Relaxed structures from a DFT study of a free-standing (101) film of 5 cation layers cut from tetragonal (P42/nmc) ZrO2; indexed on a 3.6 × 3.6 × 5.2 Å cell, with 3 H2O taken up on each face per 45 Å² cell

They can include metastable forms, forms that only their symmetry keeps from distorting, and reference structures, such as a clean host or a free molecule. Many lattices were held, and may come from another functional. Learned potentials proposed many of the starting structures, and made any amorphous part.

A film (12 H, 46 O and 20 Zr atoms), relaxed in r2SCAN+rVV10:
78
Lattice="7.1895 0 0 3.5947 6.3247 0 0 0 31.7" pbc="T T F"
H 1.894 1.03 7.001
H 5.974 1.675 7.232
H 2.798 3.174 7.442
H 4.318 2.995 7.538
O 1.68 1.757 7.593
O 3.623 3.693 7.596
O 5.21 1.46 7.777
H 10.659 6.238 7.935
H 3.893 0.134 7.987
O 6.926 6.156 8.721
O 3.603 6.287 8.887
O 8.92 3.637 9.407
O 5.473 3.592 9.489
Zr 1.804 1.362 9.608
Zr 5.469 1.417 9.864
Zr 3.61 4.361 9.878
Zr 7.205 4.494 10.022
O 3.575 2.108 10.332
O 7.262 2.08 10.525
O 8.886 5.872 10.747
O 5.402 5.893 10.758
O 3.56 4.322 11.907
O 7.167 4.354 12.025
O 5.386 1.684 12.256
O 1.825 1.629 12.421
Zr 5.405 5.72 12.814
Zr 8.98 5.678 12.833
Zr 7.211 2.447 12.898
Zr 3.604 2.494 12.934
O 7.17 0.176 13.427
O 3.621 0.189 13.464
O 5.337 3.837 13.77
O 9.002 3.831 13.772
O 7.187 2.339 14.941
O 3.587 2.343 14.971
O 5.391 5.977 15.267
O 8.988 5.958 15.269
Zr 5.382 3.68 15.816
Zr 8.985 3.673 15.827
Zr 3.6 0.464 15.882
Zr 7.185 0.47 15.871
O 3.587 4.51 16.428
O 7.185 4.491 16.432
O 5.395 1.8 16.726
O 1.796 1.804 16.758
O 3.646 0.306 17.928
O 7.169 0.312 17.926
O 5.361 3.954 18.234
O 9.002 3.967 18.272
Zr 5.378 1.649 18.763
Zr 1.771 1.696 18.8
Zr 7.171 4.748 18.884
Zr 3.596 4.791 18.865
O 7.157 2.515 19.275
O 3.596 2.459 19.444
O 5.41 6.113 19.673
O 9.018 6.147 19.792
O 7.176 4.575 20.941
O 3.692 4.596 20.952
O 1.718 2.062 21.172
O 5.407 2.037 21.368
Zr 5.371 5.974 21.677
Zr 3.511 2.725 21.832
Zr 8.967 6.107 21.821
Zr 7.178 2.782 22.093
O 3.508 0.552 22.208
O 7.251 0.506 22.294
O 8.974 4.181 22.81
O 5.656 4.315 22.98
H 5.089 4.009 23.709
H 9.108 4.23 23.762
O 3.775 2.685 23.918
O 5.359 0.45 24.103
O 7.302 2.387 24.108
H 4.664 1.149 24.16
H 6.184 0.968 24.257
H 3.012 2.472 24.466
H 7.087 3.114 24.699

A film (12 H, 46 O and 20 Zr atoms), relaxed in r2SCAN+rVV10:
78
Lattice="7.1895 0 0 3.5947 6.3247 0 0 0 31.5" pbc="T T F"
H 1.691 1.021 7.022
H 4.814 1.644 7.241
H 6.457 2.981 7.55
H 7.976 3.163 7.46
O 1.903 1.748 7.615
O 7.149 3.681 7.607
O 5.573 1.437 7.797
H 6.884 0.126 8.01
H 7.306 6.225 7.952
O 3.86 6.137 8.733
O 7.171 6.275 8.904
O 9.034 3.624 9.428
O 5.29 3.574 9.496
Zr 1.773 1.346 9.629
Zr 5.296 1.403 9.881
Zr 7.147 4.347 9.891
Zr 3.56 4.48 10.034
O 7.189 2.094 10.343
O 3.505 2.066 10.545
O 5.383 5.869 10.772
O 9.086 5.862 10.763
O 7.227 4.307 11.921
O 3.616 4.337 12.038
O 5.384 1.672 12.272
O 1.746 1.608 12.418
Zr 5.363 5.699 12.834
Zr 8.968 5.657 12.847
Zr 3.547 2.427 12.9
Zr 7.166 2.48 12.946
O 3.591 0.173 13.427
O 7.143 0.163 13.485
O 5.463 3.823 13.792
O 8.975 3.805 13.778
O 3.601 2.336 14.95
O 7.254 2.311 14.983
O 8.937 5.922 15.252
O 5.382 5.975 15.302
Zr 5.326 3.645 15.839
Zr 8.956 3.635 15.835
Zr 7.129 0.434 15.864
Zr 3.588 0.472 15.902
O 3.542 4.521 16.415
O 7.147 4.436 16.476
O 5.402 1.775 16.709
O 1.908 1.792 16.82
O 3.876 0.212 17.925
O 7.139 0.365 17.922
O 5.267 3.842 18.189
O 8.973 3.956 18.349
Zr 5.342 1.578 18.811
Zr 7.04 4.703 18.756
Zr 1.663 1.709 18.856
Zr 3.562 4.825 18.908
O 7.087 2.569 19.412
O 3.53 2.286 19.532
O 5.426 6.079 19.496
O 9.339 6.187 19.977
O 7.174 4.786 20.818
O 4.072 4.415 20.855
O 1.556 1.741 21.184
O 5.46 1.978 21.55
Zr 5.424 5.914 21.587
Zr 3.402 2.664 21.815
Zr 7.185 2.994 21.88
Zr 8.876 6.034 21.984
O 3.472 0.575 22.301
O 9.048 4.04 22.422
O 3.7 6.241 22.716
O 5.998 4.428 23.004
H 7.458 0.684 23.339
H 5.321 3.97 23.553
O 7.38 2.159 23.814
O 3.932 2.913 23.813
O 5.219 0.539 24.187
H 4.492 1.197 24.218
H 3.307 3.484 24.269
H 6.001 1.111 24.351
H 7.876 2.642 24.478

A film (12 H, 46 O and 20 Zr atoms), relaxed in r2SCAN+rVV10:
78
Lattice="7.1895 0 0 3.5947 6.3247 0 0 0 31.7" pbc="T T F"
H 5.278 1.025 6.984
H 1.205 1.659 7.234
H 4.372 3.174 7.435
H 2.854 2.985 7.54
O 5.495 1.75 7.578
O 3.546 3.687 7.594
O 1.969 1.454 7.783
H 3.706 6.229 7.931
H 3.28 0.128 7.989
O 7.447 6.144 8.712
O 3.57 6.281 8.883
O 5.445 3.632 9.395
O 8.891 3.587 9.493
Zr 5.371 1.355 9.592
Zr 1.702 1.415 9.87
Zr 3.566 4.355 9.876
Zr 7.157 4.488 10.018
O 3.603 2.1 10.325
O 7.095 2.076 10.523
O 5.478 5.865 10.744
O 8.964 5.893 10.757
O 3.622 4.313 11.904
O 7.197 4.35 12.023
O 1.79 1.683 12.246
O 5.352 1.625 12.437
Zr 5.384 5.669 12.83
Zr 8.957 5.721 12.813
Zr 7.157 2.445 12.901
Zr 3.57 2.488 12.937
O 7.198 0.17 13.428
O 3.548 0.187 13.462
O 5.367 3.832 13.782
O 9.031 3.833 13.765
O 7.209 2.334 14.941
O 3.584 2.341 14.974
O 5.376 5.962 15.293
O 8.969 5.972 15.251
Zr 5.365 3.679 15.842
Zr 8.973 3.671 15.806
Zr 3.583 0.462 15.889
Zr 7.168 0.467 15.873
O 3.566 4.514 16.426
O 7.177 4.484 16.439
O 5.4 1.798 16.734
O 1.802 1.805 16.759
O 3.659 0.303 17.934
O 7.175 0.312 17.932
O 5.333 3.95 18.235
O 8.996 3.969 18.29
Zr 1.737 1.686 18.794
Zr 5.355 1.65 18.779
Zr 7.157 4.742 18.889
Zr 3.579 4.799 18.882
O 7.136 2.526 19.253
O 3.563 2.447 19.468
O 5.42 6.102 19.675
O 9.041 6.159 19.812
O 7.24 4.585 20.937
O 3.701 4.6 20.976
O 1.651 1.992 21.175
O 5.384 2.066 21.356
Zr 5.337 6.021 21.69
Zr 3.453 2.7 21.782
Zr 8.93 6.054 21.837
Zr 7.122 2.788 22.123
O 7.19 0.492 22.327
O 3.515 0.569 22.266
O 8.925 4.095 22.812
O 5.781 4.451 23.01
H 5.056 4.064 23.554
H 9.261 4.042 23.719
O 3.784 2.952 23.823
O 6.984 2.323 24.135
O 5.459 0.16 24.212
H 6.065 0.951 24.34
H 4.365 2.336 24.274
H 4.611 0.334 24.63
H 6.867 3.081 24.716
